Relaxed crystal structures

CuSc3O5 (P63/mmc), relaxed in r2SCAN:
{"group": "P6_3/mmc", "cell": {"a": 3.285, "c": 21.265}, "sites": [["Cu", "2a", 0, 0, 0], ["Sc", "2c", "1/3", "2/3", 0.25], ["Sc", "4f", "1/3", "2/3", 0.6111], ["O", "2d", "1/3", "2/3", 0.75], ["O", "4e", 0, 0, 0.1596], ["O", "4f", "1/3", "2/3", 0.0621]]}

CuSc3O5 (P63/mmc), relaxed in r2SCAN:
{"group": "P6_3/mmc", "cell": {"a": 3.346, "c": 23.465}, "sites": [["Cu", "2a", 0, 0, 0], ["O", "4e", 0, 0, 0.0773], ["Sc", "4f", "1/3", "2/3", 0.1183], ["O", "4f", "2/3", "1/3", 0.1602], ["Sc", "2d", "2/3", "1/3", 0.25], ["O", "2c", "1/3", "2/3", 0.25]]}

CuSc3O5 (P21/m), relaxed in r2SCAN:
{"group": "P2_1/m", "cell": {"a": 5.802, "b": 6.955, "c": 11.23, "beta": 97.56}, "sites": [["Sc", "2a", 0, 0, 0], ["Sc", "2e", 0.5274, 0.25, 0.0162], ["Sc", "4f", 0.7786, 0.0186, 0.2543], ["Sc", "2e", 0.2393, 0.75, 0.2475], ["Sc", "2e", 0.278, 0.25, 0.2849], ["O", "4f", 0.6888, 0.9479, 0.0745], ["O", "2e", 0.1786, 0.75, 0.0583], ["O", "4f", 0.0996, 0.0455, 0.1836], ["O", "2e", 0.5686, 0.25, 0.1954], ["O", "4f", 0.4699, 0.9639, 0.3385], ["O", "2e", 0.9325, 0.75, 0.3169], ["O", "2e", 0.952, 0.25, 0.359], ["Cu", "2d", 0.5, 0, 0.5], ["Cu", "2e", 0.0082, 0.25, 0.5195]]}

Sc2O3 (Pmma), relaxed in r2SCAN:
{"group": "Pmma", "cell": {"a": 7.22, "b": 3.294, "c": 5.059}, "sites": [["Sc", "2a", 0, 0, 0], ["Sc", "2f", 0.25, 0.5, 0.4531], ["O", "2e", 0.25, 0, 0.2215], ["O", "4j", 0.0589, 0.5, 0.7496]]}

CuSc3O5 (C2/m), relaxed in r2SCAN:
{"group": "C2/m", "cell": {"a": 5.592, "b": 9.456, "c": 26.315, "beta": 95.1}, "sites": [["Sc", "2a", 0, 0, 0], ["O", "4i", 0.7294, 0, 0.0488], ["O", "8j", 0.6734, 0.3488, 0.054], ["Sc", "4i", 0.4137, 0, 0.0809], ["Sc", "8j", 0.3885, 0.3284, 0.0983], ["O", "4i", -0.0151, 0, 0.1419], ["O", "8j", 0.061, 0.3492, 0.1317], ["Sc", "4i", 0.7057, 0, 0.1882], ["O", "4i", 0.4236, 0, 0.2409], ["O", "8j", 0.3731, 0.3471, 0.2412], ["Sc", "4i", 0.0782, 0, 0.2816], ["Sc", "8j", 0.0725, 0.3318, 0.2831], ["O", "4i", 0.7607, 0, 0.3229], ["O", "8j", 0.7581, 0.3345, 0.321], ["Cu", "4i", 0.7885, 0, 0.3919], ["Cu", "8j", 0.7866, 0.3341, 0.3909], ["O", "4i", 0.8154, 0, 0.4612], ["O", "8j", 0.8155, 0.3332, 0.4606], ["Sc", "2d", 0.5, 0, 0.5], ["Sc", "4h", 0, 0.1668, 0.5]]}

Sc2O3 (Cm), relaxed in r2SCAN:
{"group": "Cm", "cell": {"a": 5.993, "b": 9.182, "c": 5.406, "beta": 120.78}, "sites": [["Sc", "2a", 0, 0, 0], ["Sc", "2a", 0.5465, 0, 0.3302], ["Sc", "4b", 0.5828, 0.3266, 0.5468], ["O", "2a", 0.8583, 0, 0.2676], ["O", "4b", 0.7846, 0.346, 0.3125], ["O", "2a", 0.2687, 0, 0.8514], ["O", "4b", 0.3062, 0.3534, 0.6803]]}

CuSc3O5 (P-6m2), relaxed in r2SCAN:
{"group": "P-6m2", "cell": {"a": 3.347, "c": 11.73}, "sites": [["Cu", "1a", 0, 0, 0], ["Sc", "1d", "1/3", "2/3", 0.5], ["Sc", "2i", "2/3", "1/3", 0.2365], ["O", "1f", "2/3", "1/3", 0.5], ["O", "2g", 0, 0, 0.1547], ["O", "2h", "1/3", "2/3", 0.3204]]}

Sc2O3 (P63cm), relaxed in r2SCAN:
{"group": "P6_3cm", "cell": {"a": 5.923, "c": 11.853}, "sites": [["Sc", "6c", 0.3332, 0, 0], ["O", "2a", 0, 0, 0.0342], ["O", "4b", "1/3", "2/3", 0.9728], ["O", "6c", 0.3689, 0, 0.1704], ["O", "6c", 0.3022, 0, 0.8263], ["Sc", "2a", 0, 0, 0.2303], ["Sc", "4b", "1/3", "2/3", 0.2646]]}

CuSc3O5 (P-1), relaxed in r2SCAN:
{"group": "P-1", "cell": {"a": 6.349, "b": 5.425, "c": 26.12, "alpha": 89.74, "beta": 88.82, "gamma": 90.04}, "sites": [["Sc", "2i", 0.1781, 0.2346, 0.0148], ["O", "2i", 0.1539, 0.5605, 0.0539], ["O", "2i", 0.6823, 0.5851, 0.0496], ["O", "2i", 0.4164, 0.0864, 0.0513], ["O", "2i", 0.9038, 0.0481, 0.046], ["Sc", "2i", 0.6684, 0.2383, 0.0864], ["Sc", "2i", 0.4087, 0.747, 0.086], ["Sc", "2i", 0.9302, 0.7485, 0.0972], ["O", "2i", 0.1678, 0.9123, 0.1356], ["O", "2i", 0.6572, 0.8842, 0.1334], ["O", "2i", 0.4368, 0.4285, 0.1378], ["O", "2i", 0.8815, 0.4187, 0.1411], ["Sc", "2i", 0.1631, 0.2559, 0.1581], ["Sc", "2i", 0.6447, 0.5918, 0.1865], ["O", "2i", 0.1498, 0.2585, 0.2368], ["O", "2i", 0.6444, 0.2813, 0.243], ["O", "2i", 0.4179, 0.7392, 0.2396], ["O", "2i", 0.8747, 0.7415, 0.2389], ["Sc", "2i", 0.1439, 0.9106, 0.2703], ["Sc", "2i", 0.6436, 0.931, 0.2822], ["Sc", "2i", 0.3932, 0.4203, 0.2862], ["Sc", "2i", 0.8932, 0.4206, 0.2843], ["O", "2i", 0.1386, 0.5996, 0.3198], ["O", "2i", 0.6414, 0.5918, 0.3238], ["O", "2i", 0.3772, 0.0745, 0.3191], ["O", "2i", 0.9032, 0.077, 0.3187], ["Cu", "2i", 0.1316, 0.606, 0.39], ["Cu", "2i", 0.6367, 0.6003, 0.3926], ["Cu", "2i", 0.3713, 0.0669, 0.3892], ["Cu", "2i", 0.8972, 0.0684, 0.389], ["O", "2i", 0.1273, 0.5902, 0.4602], ["O", "2i", 0.6293, 0.5893, 0.4619], ["O", "2i", 0.3784, 0.0806, 0.4591], ["O", "2i", 0.8784, 0.0804, 0.4591], ["Sc", "2i", 0.1247, 0.25, 0.4978], ["Sc", "2i", 0.6256, 0.2489, 0.4984]]}

CuSc3O5 (P21/m), relaxed in r2SCAN:
{"group": "P2_1/m", "cell": {"a": 7.86, "b": 3.221, "c": 8.204, "beta": 92.58}, "sites": [["Sc", "2e", 0.8498, 0.25, 0.8802], ["Sc", "2e", 0.0982, 0.75, 0.6412], ["Sc", "2e", 0.464, 0.25, 0.8366], ["Cu", "2e", 0.3631, 0.25, 0.4505], ["O", "2e", 0.0061, 0.75, 0.8768], ["O", "2e", 0.927, 0.25, 0.6174], ["O", "2e", 0.3545, 0.75, 0.958], ["O", "2e", 0.3611, 0.25, 0.2255], ["O", "2e", 0.7225, 0.75, 0.3428]]}

CuSc3O5 (Pm), relaxed in r2SCAN:
{"group": "Pm", "cell": {"a": 5.44, "b": 6.382, "c": 26.059, "beta": 90.38}, "sites": [["Sc", "1a", 0, 0, 0.975], ["Sc", "1b", 0.6699, 0.5, 0.017], ["O", "1a", 0.0063, 0, 0.0499], ["O", "1b", 0.9846, 0.5, 0.0586], ["O", "2c", 0.513, 0.2484, 0.0515], ["Sc", "1a", 0.6641, 0, 0.0911], ["Sc", "2c", 0.1879, 0.2637, 0.0907], ["O", "1a", 0.3226, 0, 0.1328], ["O", "1b", 0.3497, 0.5, 0.1359], ["O", "2c", 0.8664, 0.2201, 0.1409], ["Sc", "1b", 0.7, 0.5, 0.1561], ["Sc", "1a", 0.0381, 0, 0.1866], ["O", "1a", 0.7294, 0, 0.2432], ["O", "1b", 0.7066, 0.5, 0.236], ["O", "2c", 0.1903, 0.2274, 0.2396], ["Sc", "1a", 0.3819, 0, 0.2827], ["Sc", "1b", 0.3614, 0.5, 0.2695], ["Sc", "2c", 0.8711, 0.2505, 0.2845], ["O", "1a", 0.0435, 0, 0.3236], ["O", "1b", 0.0519, 0.5, 0.3192], ["O", "2c", 0.5296, 0.2639, 0.3189], ["Cu", "1a", 0.0522, 0, 0.3924], ["Cu", "1b", 0.0596, 0.5, 0.3895], ["Cu", "2c", 0.5274, 0.2637, 0.3891], ["O", "1a", 0.0454, 0, 0.4618], ["O", "1b", 0.0469, 0.5, 0.4598], ["O", "2c", 0.5429, 0.2491, 0.4595], ["Sc", "1a", 0.7103, 0, 0.4995], ["Sc", "1b", 0.7121, 0.5, 0.4982], ["Sc", "2c", 0.2112, 0.2501, 0.5004], ["O", "1a", 0.3798, 0, 0.5404], ["O", "1b", 0.381, 0.5, 0.5387], ["O", "2c", 0.876, 0.2511, 0.5401], ["Cu", "1a", 0.3966, 0, 0.6103], ["Cu", "1b", 0.3932, 0.5, 0.6078], ["Cu", "2c", 0.8673, 0.2393, 0.6103], ["O", "1a", 0.3947, 0, 0.6806], ["O", "1b", 0.3893, 0.5, 0.6768], ["O", "2c", 0.8735, 0.2377, 0.6809], ["Sc", "1a", 0.7095, 0, 0.7282], ["Sc", "1b", 0.7289, 0.5, 0.7175], ["Sc", "2c", 0.2176, 0.2502, 0.7149], ["O", "1a", 0.0534, 0, 0.7637], ["O", "1b", 0.0792, 0.5, 0.7568], ["O", "2c", 0.5392, 0.2706, 0.761], ["Sc", "1b", 0.3908, 0.5, 0.813], ["Sc", "1a", 0.0618, 0, 0.8428], ["O", "1a", 0.7384, 0, 0.876], ["O", "1b", 0.6762, 0.5, 0.8671], ["O", "2c", 0.2169, 0.2821, 0.8597], ["Sc", "1b", 0.0296, 0.5, 0.912], ["Sc", "2c", 0.5301, 0.2451, 0.9109], ["O", "1a", 0.3157, 0, 0.9371], ["O", "1b", 0.3707, 0.5, 0.9498], ["O", "2c", 0.842, 0.2811, 0.9569]]}

CuSc3O5 (P21/m), relaxed in r2SCAN:
{"group": "P2_1/m", "cell": {"a": 8.076, "b": 3.22, "c": 8.257, "beta": 103.47}, "sites": [["Sc", "2e", 0.1485, 0.75, 0.1424], ["Sc", "2e", 0.9008, 0.25, 0.3396], ["Sc", "2e", 0.5096, 0.25, 0.1645], ["Cu", "2e", 0.3524, 0.25, 0.4941], ["O", "2e", 0.9702, 0.25, 0.117], ["O", "2e", 0.0586, 0.75, 0.3933], ["O", "2e", 0.3783, 0.75, 0.0388], ["O", "2e", 0.3057, 0.25, 0.2672], ["O", "2e", 0.3109, 0.25, 0.7078]]}

CuSc3O5 (P3m1), relaxed in r2SCAN:
{"group": "P3m1", "cell": {"a": 6.321, "c": 26.273}, "sites": [["Sc", "1a", 0, 0, 0.014], ["Sc", "1c", "2/3", "1/3", 0.9734], ["O", "1c", "2/3", "1/3", 0.0478], ["O", "3d", 0.1601, 0.8399, 0.0509], ["Sc", "3d", 0.4927, 0.5073, 0.0872], ["O", "1b", "1/3", "2/3", 0.1256], ["O", "3d", 0.8191, 0.1809, 0.1382], ["Sc", "1a", 0, 0, 0.1563], ["Sc", "1c", "2/3", "1/3", 0.1844], ["O", "1a", 0, 0, 0.236], ["O", "3d", 0.5138, 0.4862, 0.2372], ["Sc", "1b", "1/3", "2/3", 0.2643], ["Sc", "3d", 0.8339, 0.1661, 0.2814], ["O", "1c", "2/3", "1/3", 0.3204], ["O", "3d", 0.1747, 0.8253, 0.3156], ["Cu", "1c", "2/3", "1/3", 0.3886], ["Cu", "3d", 0.1789, 0.8211, 0.3852], ["O", "1c", "2/3", "1/3", 0.4575], ["O", "3d", 0.1678, 0.8322, 0.455], ["Sc", "1a", 0, 0, 0.4932], ["Sc", "3d", 0.5001, 0.4999, 0.4955], ["O", "1b", "1/3", "2/3", 0.9359], ["O", "3d", 0.8424, 0.1576, 0.9498], ["Sc", "3d", 0.1638, 0.8362, 0.9053], ["O", "1a", 0, 0, 0.8675], ["O", "3d", 0.4907, 0.5093, 0.8532], ["Sc", "1c", "2/3", "1/3", 0.8293], ["Sc", "1b", "1/3", "2/3", 0.8066], ["O", "1c", "2/3", "1/3", 0.7521], ["O", "3d", 0.1815, 0.8185, 0.7537], ["Sc", "1a", 0, 0, 0.7264], ["Sc", "3d", 0.5, 0.5, 0.7079], ["O", "1b", "1/3", "2/3", 0.67], ["O", "3d", 0.8427, 0.1573, 0.6749], ["Cu", "1b", "1/3", "2/3", 0.6019], ["Cu", "3d", 0.8466, 0.1534, 0.6049], ["O", "1b", "1/3", "2/3", 0.5336], ["O", "3d", 0.8352, 0.1648, 0.5352]]}

CuSc3O5 (P21/m), relaxed in r2SCAN:
{"group": "P2_1/m", "cell": {"a": 5.471, "b": 3.195, "c": 25.184, "beta": 94.35}, "sites": [["Cu", "2e", 0.0105, 0.25, 0.3843], ["Cu", "2e", 0.4238, 0.25, 0.6116], ["Sc", "2e", 0.1609, 0.25, 0.7354], ["Sc", "2e", 0.2584, 0.25, 0.0129], ["Sc", "2e", 0.3408, 0.25, 0.2821], ["Sc", "2e", 0.5868, 0.25, 0.831], ["Sc", "2e", 0.7521, 0.25, 0.5032], ["Sc", "2e", 0.8885, 0.25, 0.1021], ["O", "2e", 0.0615, 0.25, 0.4572], ["O", "2e", 0.2527, 0.25, 0.1333], ["O", "2e", 0.2533, 0.25, 0.8631], ["O", "2e", 0.4223, 0.25, 0.5394], ["O", "2e", 0.4583, 0.25, 0.6836], ["O", "2e", 0.6167, 0.25, 0.2274], ["O", "2e", 0.63, 0.25, 0.0346], ["O", "2e", 0.8169, 0.25, 0.7647], ["O", "2e", 0.9517, 0.25, 0.9536], ["O", "2e", 0.9956, 0.25, 0.3111]]}

CuSc3O5 (P21/m), relaxed in r2SCAN:
{"group": "P2_1/m", "cell": {"a": 5.553, "b": 3.209, "c": 24.462, "beta": 87.84}, "sites": [["Sc", "2e", 0.2516, 0.25, 0.0189], ["O", "2e", 0.615, 0.25, 0.0332], ["O", "2e", 0.0084, 0.75, 0.0447], ["Sc", "2e", 0.8322, 0.25, 0.0985], ["O", "2e", 0.2254, 0.25, 0.1176], ["O", "2e", 0.8098, 0.75, 0.1486], ["Sc", "2e", 0.1854, 0.75, 0.1674], ["O", "2e", 1.0082, 0.25, 0.2244], ["O", "2e", 0.4227, 0.75, 0.2307], ["Sc", "2e", 0.2778, 0.25, 0.2815], ["Sc", "2e", 0.7758, 0.75, 0.2558], ["O", "2e", 0.6334, 0.25, 0.3056], ["O", "2e", 0.0807, 0.75, 0.3131], ["Cu", "2e", 0.6307, 0.25, 0.3813], ["Cu", "2e", 0.0689, 0.75, 0.3864], ["O", "2e", 0.5895, 0.25, 0.4566], ["O", "2e", 0.0916, 0.75, 0.4598], ["Sc", "2e", 0.2519, 0.25, 0.5006]]}

CuSc3O5 (Pmn21), relaxed in r2SCAN:
{"group": "Pmn2_1", "cell": {"a": 3.2, "b": 12.646, "c": 5.436}, "sites": [["Sc", "2a", 0, 0.9327, 0.853], ["Sc", "2a", 0, 0.7411, 0.2491], ["Sc", "2a", 0, 0.2923, 0.2461], ["Cu", "2a", 0, 0.4941, 0.9083], ["O", "2a", 0, 0.9999, 0.199], ["O", "2a", 0, 0.1836, 0.5417], ["O", "2a", 0, 0.8001, 0.6034], ["O", "2a", 0, 0.3497, 0.8898], ["O", "2a", 0, 0.6373, 0.9319]]}
